Relaxed crystal structures

BaSbF (P4/nmm), relaxed in r2SCAN+rVV10:
{"group": "P4/nmm", "origin": 2, "cell": {"a": 4.469, "c": 8.533}, "sites": [["Ba", "2c", 0.25, 0.25, 0.1708], ["F", "2a", 0.75, 0.25, 0], ["Sb", "2b", 0.75, 0.25, 0.5]]}

BaSbF (I4/mmm), relaxed in r2SCAN+rVV10:
{"group": "I4/mmm", "cell": {"a": 4.472, "c": 16.988}, "sites": [["Ba", "4e", 0, 0, 0.1642], ["F", "4d", 0, 0.5, 0.25], ["Sb", "4c", 0, 0.5, 0]]}

BaZnSb2 (P21/m), relaxed in r2SCAN+rVV10:
{"group": "P2_1/m", "cell": {"a": 4.523, "b": 4.45, "c": 11.922, "beta": 88.69}, "sites": [["Ba", "2e", 0.2632, 0.25, 0.2356], ["Zn", "2e", 0.751, 0.25, 0.5002], ["Sb", "2e", 0.7876, 0.25, 0.0031], ["Sb", "2e", 0.2435, 0.25, 0.6334]]}

BaZnSb2 (P21/m), relaxed in PBEsol:
{"group": "P2_1/m", "cell": {"a": 4.478, "b": 4.427, "c": 11.72, "beta": 88.93}, "sites": [["Ba", "2e", 0.2596, 0.25, 0.2378], ["Zn", "2e", 0.7513, 0.25, 0.5003], ["Sb", "2e", 0.7818, 0.25, 0.0024], ["Sb", "2e", 0.2452, 0.25, 0.6365]]}

Ba3SbF4 (P-3m1), relaxed in r2SCAN+rVV10:
{"group": "P-3m1", "cell": {"a": 4.289, "c": 12.425}, "sites": [["Ba", "1a", 0, 0, 0], ["Ba", "2d", "1/3", "2/3", 0.2963], ["F", "2d", "1/3", "2/3", 0.078], ["F", "2c", 0, 0, 0.2128], ["Sb", "1b", 0, 0, 0.5]]}

Ba3SbF4 (P4/mmm), relaxed in r2SCAN+rVV10:
{"group": "P4/mmm", "cell": {"a": 4.278, "c": 10.605}, "sites": [["Ba", "1a", 0, 0, 0], ["Ba", "2h", 0.5, 0.5, 0.2918], ["F", "4i", 0, 0.5, 0.1469], ["Sb", "1b", 0, 0, 0.5]]}

Ba2SbF2 (I4/mmm), relaxed in r2SCAN+rVV10:
{"group": "I4/mmm", "cell": {"a": 4.232, "c": 15.048}, "sites": [["Ba", "4e", 0, 0, 0.3528], ["F", "4d", 0, 0.5, 0.25], ["Sb", "2a", 0, 0, 0]]}

Ba2Zn2Sb3 (I4/mmm), relaxed in r2SCAN+rVV10:
{"group": "I4/mmm", "cell": {"a": 4.213, "c": 23.857}, "sites": [["Ba", "4e", 0, 0, 0.4091], ["Zn", "4d", 0, 0.5, 0.25], ["Sb", "2a", 0, 0, 0], ["Sb", "4e", 0, 0, 0.1786]]}

Ba3SbF4 (Pbam), relaxed in r2SCAN+rVV10:
{"group": "Pbam", "cell": {"a": 12.019, "b": 6.122, "c": 10.648}, "sites": [["Ba", "4g", 0.1239, 0.7645, 0], ["Ba", "8i", 0.1274, 0.2726, 0.2903], ["Sb", "4h", 0.1001, 0.8316, 0.5], ["F", "4e", 0, 0, 0.1509], ["F", "4f", 0, 0.5, 0.142], ["F", "8i", 0.2482, 0.0228, 0.1456]]}

Ba3SbF4 (P4/mmm), relaxed in r2SCAN+rVV10:
{"group": "P4/mmm", "cell": {"a": 4.453, "c": 18.951}, "sites": [["Ba", "1c", 0.5, 0.5, 0], ["Ba", "2h", 0.5, 0.5, 0.1845], ["Ba", "2g", 0, 0, 0.3408], ["Ba", "1d", 0.5, 0.5, 0.5], ["Sb", "2g", 0, 0, 0.079], ["F", "4i", 0, 0.5, 0.262], ["F", "4i", 0, 0.5, 0.4204]]}
